Relaxed structures: Fm-3m Co2MnSi(111) on Pm-3n Mo3Si(111)

3 cells of Co2MnSi(111) on 1 of Mo3Si(111), with [11-2] along [10-1]; the film is strained by +1.2% and +1.2% in the plane and −1.3% along its normal. The learned potential PET-MAD placed the film on the substrate, for up to three pairs of terminations. DFT then relaxed up to 6 Å on each side of the interface, with the rest of the substrate held and the rest of the film rigid, and the same atoms of each slab alone.

The interface (24 Co, 12 Mn, 27 Mo and 21 Si atoms), relaxed in r2SCAN+rVV10:
84
Lattice="6.9077 0 0 -3.4538 5.9822 0 0 0 38.4" pbc="T T F"
Si 3.453 5.977 6.839
Mo 4.218 0.443 7.467
Mo 1.747 2.107 7.472
Mo 4.412 3.428 7.467
Si 0 3.987 8.124
Mo 1.75 0.071 8.737
Mo 5.972 1.476 8.736
Mo 2.645 4.432 8.741
Si 3.458 1.994 9.505
Mo 0.853 2.493 10.181
Mo -1.719 3.996 10.183
Mo 0.869 5.473 10.181
Si 0.002 0.001 10.863
Mo 2.591 0.489 11.574
Mo 5.19 1.998 11.574
Mo 2.582 3.493 11.575
Si 0 3.988 12.281
Mo 5.181 0 12.986
Mo 0.864 1.496 12.986
Mo -2.59 4.487 12.986
Si 3.454 1.994 13.658
Mo -0.858 2.498 14.395
Mo 1.721 3.992 14.393
Mo -0.861 5.478 14.394
Si 0.002 0.001 15.079
Mo 4.303 0.531 15.789
Mo 1.762 1.99 15.789
Mo 4.298 3.462 15.787
Si 0.001 3.986 16.553
Mo -0.803 1.49 17.164
Mo 2.563 4.54 17.163
Mo -1.757 5.931 17.162
Si 3.454 1.994 17.97
Mo 0.947 2.474 18.594
Mo -1.782 3.925 18.592
Mo 0.839 5.564 18.594
Mn 2.205 0.185 19.776
Mn 5.645 1.818 19.777
Mn 2.513 3.978 19.774
Co 3.453 1.993 20.541
Co 3.453 5.981 20.483
Co 0 3.987 20.594
Si 1.113 2.033 21.351
Si -2.249 4.001 21.35
Si 1.136 5.928 21.35
Co 2.303 0.013 22.145
Co 5.746 1.988 22.145
Co 2.314 3.982 22.144
Mn 0 0 22.931
Mn 3.455 1.994 22.953
Mn 0 3.988 22.971
Co 4.61 0 23.74
Co 1.149 1.991 23.741
Co -2.304 3.992 23.741
Si 2.303 0.003 24.552
Si 5.756 1.994 24.552
Si 2.305 3.988 24.552
Co 0.001 0.001 25.355
Co 3.455 1.995 25.355
Co 0.001 3.989 25.355
Mn 4.606 0.001 26.149
Mn 1.152 1.995 26.149
Mn -2.302 3.989 26.149
Co 2.304 0.001 26.942
Co -1.15 1.995 26.942
Co 2.304 3.989 26.942
Si 0.001 0.001 27.736
Si 3.455 1.995 27.736
Si 0.001 3.989 27.736
Co 4.606 0.001 28.53
Co 1.152 1.995 28.53
Co -2.302 3.989 28.53
Mn 2.304 0.001 29.324
Mn -1.15 1.995 29.324
Mn 2.304 3.989 29.324
Co 0.001 0.001 30.117
Co 3.455 1.995 30.117
Co 0.001 3.989 30.117
Si 4.606 0.001 30.911
Si 1.152 1.995 30.911
Si -2.302 3.989 30.911
Co 2.304 0.001 31.705
Co -1.15 1.995 31.705
Co 2.304 3.989 31.705

The slab of Pm-3n Mo3Si(111) alone (27 Mo and 9 Si atoms), relaxed in r2SCAN+rVV10:
36
Lattice="6.9077 0 0 -3.4538 5.9822 0 0 0 25.6" pbc="T T F"
Si 3.453 5.977 7.009
Mo 4.218 0.443 7.638
Mo 1.747 2.107 7.642
Mo 4.412 3.428 7.638
Si 0 3.987 8.294
Mo 1.75 0.071 8.908
Mo 5.972 1.476 8.906
Mo 2.645 4.432 8.911
Si 3.458 1.994 9.675
Mo 0.853 2.493 10.351
Mo -1.719 3.996 10.353
Mo 0.869 5.473 10.351
Si 0.002 0.001 11.034
Mo 2.591 0.489 11.744
Mo 5.19 1.998 11.744
Mo 2.582 3.493 11.745
Si 0 3.988 12.451
Mo 5.181 0 13.156
Mo 0.864 1.496 13.156
Mo -2.59 4.487 13.156
Si 3.454 1.994 13.83
Mo -0.882 2.489 14.554
Mo 1.739 3.977 14.551
Mo -0.861 5.501 14.553
Si 0.002 0.001 15.298
Mo 4.337 0.545 15.949
Mo 1.755 1.953 15.955
Mo 4.267 3.484 15.953
Si 0.002 3.988 16.556
Mo -0.753 1.532 17.415
Mo 2.499 4.562 17.414
Mo -1.743 5.864 17.415
Si 3.452 1.999 18.027
Mo 1.003 2.695 18.631
Mo -1.613 3.76 18.628
Mo 0.629 5.511 18.625

The strained slab of Fm-3m Co2MnSi(111) alone (24 Co, 12 Mn and 12 Si atoms), relaxed in r2SCAN+rVV10:
48
Lattice="6.9077 0 0 -3.4538 5.9822 0 0 0 25.6" pbc="T T F"
Mn -1.147 1.993 6.701
Mn 2.307 3.987 6.701
Mn -1.147 5.981 6.701
Co 3.458 1.993 7.635
Co 0.005 3.987 7.635
Co -3.449 5.981 7.635
Si 1.156 1.993 8.403
Si -2.298 3.987 8.403
Si 1.156 5.981 8.403
Co 2.308 0 9.162
Co -1.146 1.994 9.162
Co 2.308 3.988 9.162
Mn 0.006 0.001 10.01
Mn 3.459 1.995 10.01
Mn 0.006 3.989 10.01
Co 4.611 0.001 10.794
Co 1.157 1.995 10.794
Co -2.297 3.989 10.794
Si 2.309 0.002 11.581
Si -1.145 1.996 11.581
Si 2.309 3.99 11.581
Co 0.006 0.001 12.403
Co 3.46 1.996 12.403
Co 0.006 3.99 12.403
Mn 4.611 0.001 13.197
Mn 1.157 1.996 13.197
Mn -2.297 3.99 13.197
Co 2.309 0.001 13.991
Co -1.145 1.996 13.991
Co 2.309 3.99 13.991
Si 0.006 0.001 14.784
Si 3.46 1.996 14.784
Si 0.006 3.99 14.784
Co 4.611 0.001 15.578
Co 1.157 1.996 15.578
Co -2.297 3.99 15.578
Mn 2.309 0.001 16.372
Mn -1.145 1.996 16.372
Mn 2.309 3.99 16.372
Co 0.006 0.001 17.166
Co 3.46 1.996 17.166
Co 0.006 3.99 17.166
Si 4.611 0.001 17.959
Si 1.157 1.996 17.959
Si -2.297 3.99 17.959
Co 2.309 0.001 18.753
Co -1.145 1.996 18.753
Co 2.309 3.99 18.753

The interface (24 Co, 12 Mn, 27 Mo and 21 Si atoms), relaxed in r2SCAN+rVV10:
84
Lattice="6.9077 0 0 -3.4538 5.9822 0 0 0 38.4" pbc="T T F"
Mo 4.062 0.453 7.05
Mo 1.827 2.23 7.051
Mo 4.481 3.285 7.051
Si 0.001 3.985 7.588
Mo 1.728 0.102 8.251
Mo 5.956 1.443 8.252
Mo 2.683 4.436 8.253
Si 3.456 1.995 9.093
Mo 0.835 2.492 9.665
Mo -1.711 4.013 9.668
Mo 0.878 5.458 9.664
Si 0.002 0.001 10.355
Mo 2.586 0.483 11.079
Mo 5.198 1.996 11.079
Mo 2.58 3.501 11.078
Si 0.002 3.99 11.789
Mo 5.181 0 12.482
Mo 0.864 1.496 12.482
Mo -2.59 4.487 12.482
Si 3.454 1.994 13.187
Mo -0.86 2.501 13.887
Mo 1.721 3.988 13.887
Mo -0.857 5.476 13.887
Si 0.001 0.001 14.616
Mo 4.307 0.512 15.293
Mo 1.745 1.997 15.293
Mo 4.31 3.473 15.295
Si 0 3.988 16.048
Mo -0.855 1.569 16.675
Mo 2.523 4.457 16.674
Mo -1.666 5.94 16.676
Si 3.455 1.993 17.515
Mo 0.977 2.539 18.16
Mo -1.741 3.866 18.162
Mo 0.767 5.557 18.164
Si -3.452 5.981 18.368
Mn 2.173 0.144 19.502
Mn 5.695 1.808 19.501
Mn 2.495 4.022 19.499
Co 3.454 1.99 20.212
Co 0 3.983 20.265
Co 3.453 5.977 20.53
Si 1.147 2.066 21.105
Si -2.235 3.95 21.105
Si 1.087 5.937 21.105
Co 2.283 0.007 21.903
Co 5.758 1.968 21.903
Co 2.323 3.997 21.902
Mn 3.454 1.99 22.696
Mn 0.001 3.984 22.718
Mn 3.454 5.978 22.815
Co 1.157 2 23.515
Co 4.611 3.974 23.515
Co 1.14 5.978 23.515
Si 5.755 1.992 24.326
Si 2.303 3.982 24.326
Si -1.148 5.981 24.326
Co 3.455 1.991 25.138
Co 0.001 3.985 25.138
Co 3.455 5.979 25.138
Mn 1.152 1.991 25.932
Mn 4.606 3.985 25.932
Mn 1.153 5.979 25.932
Co -1.15 1.991 26.726
Co 2.304 3.985 26.726
Co -1.15 5.979 26.726
Si 3.455 1.991 27.519
Si 0.001 3.985 27.519
Si 3.455 5.979 27.519
Co 1.152 1.991 28.313
Co 4.606 3.985 28.313
Co 1.153 5.979 28.313
Mn -1.15 1.991 29.107
Mn 2.304 3.985 29.107
Mn -1.15 5.979 29.107
Co 3.455 1.991 29.901
Co 0.001 3.985 29.901
Co 3.455 5.979 29.901
Si 1.152 1.991 30.694
Si 4.606 3.985 30.694
Si 1.153 5.979 30.694
Co -1.15 1.991 31.488
Co 2.304 3.985 31.488
Co -1.15 5.979 31.488

The slab of Pm-3n Mo3Si(111) alone (27 Mo and 9 Si atoms), relaxed in r2SCAN+rVV10:
36
Lattice="6.9077 0 0 -3.4538 5.9822 0 0 0 25.6" pbc="T T F"
Mo 4.062 0.453 7.009
Mo 1.827 2.23 7.01
Mo 4.481 3.285 7.01
Si 0.001 3.985 7.547
Mo 1.728 0.102 8.21
Mo 5.956 1.443 8.211
Mo 2.683 4.436 8.212
Si 3.456 1.995 9.052
Mo 0.835 2.492 9.624
Mo -1.711 4.013 9.627
Mo 0.878 5.458 9.622
Si 0.002 0.001 10.314
Mo 2.586 0.483 11.038
Mo 5.198 1.996 11.037
Mo 2.58 3.501 11.037
Si 0.002 3.99 11.748
Mo 5.181 0 12.441
Mo 0.864 1.496 12.441
Mo -2.59 4.487 12.441
Si 3.454 1.994 13.146
Mo -0.875 2.495 13.851
Mo 1.733 3.981 13.853
Mo -0.859 5.492 13.853
Si 0.002 0.002 14.59
Mo 1.744 1.987 15.249
Mo 4.314 0.515 15.251
Mo 4.301 3.481 15.252
Si 0 3.986 15.927
Mo -0.777 1.554 16.694
Mo 2.498 4.532 16.694
Mo -1.718 5.88 16.693
Si 3.458 1.994 17.302
Mo 0.969 2.569 17.97
Mo -1.701 3.858 17.973
Mo 0.732 5.524 17.968
Si -3.454 5.982 18.602

The interface (24 Co, 12 Mn, 27 Mo and 21 Si atoms), relaxed in r2SCAN+rVV10:
84
Lattice="6.9077 0 0 -3.4538 5.9822 0 0 0 38.4" pbc="T T F"
Mo 4.062 0.453 7.026
Mo 1.827 2.23 7.027
Mo 4.481 3.285 7.028
Si 0.001 3.985 7.564
Mo 1.728 0.102 8.227
Mo 5.956 1.443 8.229
Mo 2.683 4.436 8.229
Si 3.456 1.995 9.069
Mo 0.835 2.492 9.641
Mo -1.711 4.013 9.644
Mo 0.878 5.458 9.64
Si 0.002 0.001 10.331
Mo 2.586 0.483 11.055
Mo 5.198 1.996 11.055
Mo 2.58 3.501 11.055
Si 0.002 3.99 11.765
Mo 5.181 0 12.458
Mo 0.864 1.496 12.458
Mo -2.59 4.487 12.458
Si 3.454 1.994 13.163
Mo -0.861 2.492 13.87
Mo 1.728 3.993 13.871
Mo -0.866 5.48 13.87
Si 0.001 0.001 14.585
Mo 4.311 0.518 15.273
Mo 1.748 1.988 15.274
Mo 4.301 3.476 15.275
Si 0.001 3.986 15.936
Mo -0.839 1.487 16.697
Mo 2.585 4.511 16.697
Mo -1.746 5.965 16.696
Si 3.455 1.993 17.469
Mo 0.946 2.599 18.017
Mo -1.674 3.863 18.018
Mo 0.726 5.497 18.017
Si 0 0.002 18.783
Co 2.271 0.14 19.414
Co 5.657 1.903 19.416
Co 2.44 3.946 19.412
Mn 4.619 0.001 20.387
Mn 1.143 1.987 20.389
Mn -2.306 4.004 20.39
Co 0.001 3.991 20.947
Co 0 0.003 21.127
Co 3.455 1.996 21.12
Si 2.32 0.015 21.873
Si 5.738 2.006 21.873
Si 2.304 3.969 21.873
Co 1.145 1.994 22.731
Co -2.3 3.997 22.731
Co 1.156 5.978 22.73
Mn 0 0.002 23.523
Mn 3.454 1.996 23.515
Mn 0 3.99 23.463
Co -1.149 2.001 24.287
Co 2.297 3.99 24.287
Co -1.149 5.979 24.287
Si 4.604 0 25.113
Si 1.15 1.994 25.113
Si 4.604 3.988 25.113
Co 6.906 0 25.907
Co 3.452 1.994 25.907
Co -0.002 3.988 25.907
Mn 2.301 0 26.701
Mn 5.755 1.994 26.701
Mn 2.301 3.988 26.701
Co 4.604 0 27.494
Co 1.15 1.994 27.494
Co 4.604 3.988 27.494
Si 6.906 0 28.288
Si 3.452 1.994 28.288
Si -0.002 3.988 28.288
Co 2.301 0 29.082
Co 5.755 1.994 29.082
Co 2.301 3.988 29.082
Mn 4.604 0 29.875
Mn 1.15 1.994 29.875
Mn 4.604 3.988 29.875
Co 6.906 0 30.669
Co 3.452 1.994 30.669
Co -0.002 3.988 30.669
Si 2.301 0 31.463
Si 5.755 1.994 31.463
Si 2.301 3.988 31.463

The strained slab of Fm-3m Co2MnSi(111) alone (24 Co, 12 Mn and 12 Si atoms), relaxed in r2SCAN+rVV10:
48
Lattice="6.9077 0 0 -3.4538 5.9822 0 0 0 25.6" pbc="T T F"
Co 2.295 0.004 6.884
Co 5.749 1.998 6.884
Co 2.295 3.993 6.884
Mn 4.597 0.004 7.646
Mn 1.143 1.998 7.646
Mn 4.597 3.992 7.646
Co 6.9 0.004 8.378
Co 3.446 1.998 8.378
Co -0.008 3.992 8.378
Si 2.295 0.004 9.192
Si 5.748 1.998 9.192
Si 2.295 3.993 9.192
Co 4.598 0.005 10.033
Co 1.144 1.999 10.033
Co 4.598 3.994 10.033
Mn 6.9 0.005 10.781
Mn 3.446 1.999 10.781
Mn -0.007 3.993 10.781
Co 2.295 0.004 11.588
Co 5.748 1.998 11.588
Co 2.295 3.992 11.588
Si 4.598 0.005 12.403
Si 1.144 1.999 12.403
Si 4.598 3.993 12.403
Co 6.9 0.005 13.197
Co 3.446 1.999 13.197
Co -0.008 3.993 13.197
Mn 2.295 0.005 13.991
Mn 5.749 1.999 13.991
Mn 2.295 3.993 13.991
Co 4.598 0.005 14.784
Co 1.144 1.999 14.784
Co 4.598 3.993 14.784
Si 6.9 0.005 15.578
Si 3.446 1.999 15.578
Si -0.008 3.993 15.578
Co 2.295 0.005 16.372
Co 5.749 1.999 16.372
Co 2.295 3.993 16.372
Mn 4.598 0.005 17.166
Mn 1.144 1.999 17.166
Mn 4.598 3.993 17.166
Co 6.9 0.005 17.959
Co 3.446 1.999 17.959
Co -0.008 3.993 17.959
Si 2.295 0.005 18.753
Si 5.749 1.999 18.753
Si 2.295 3.993 18.753
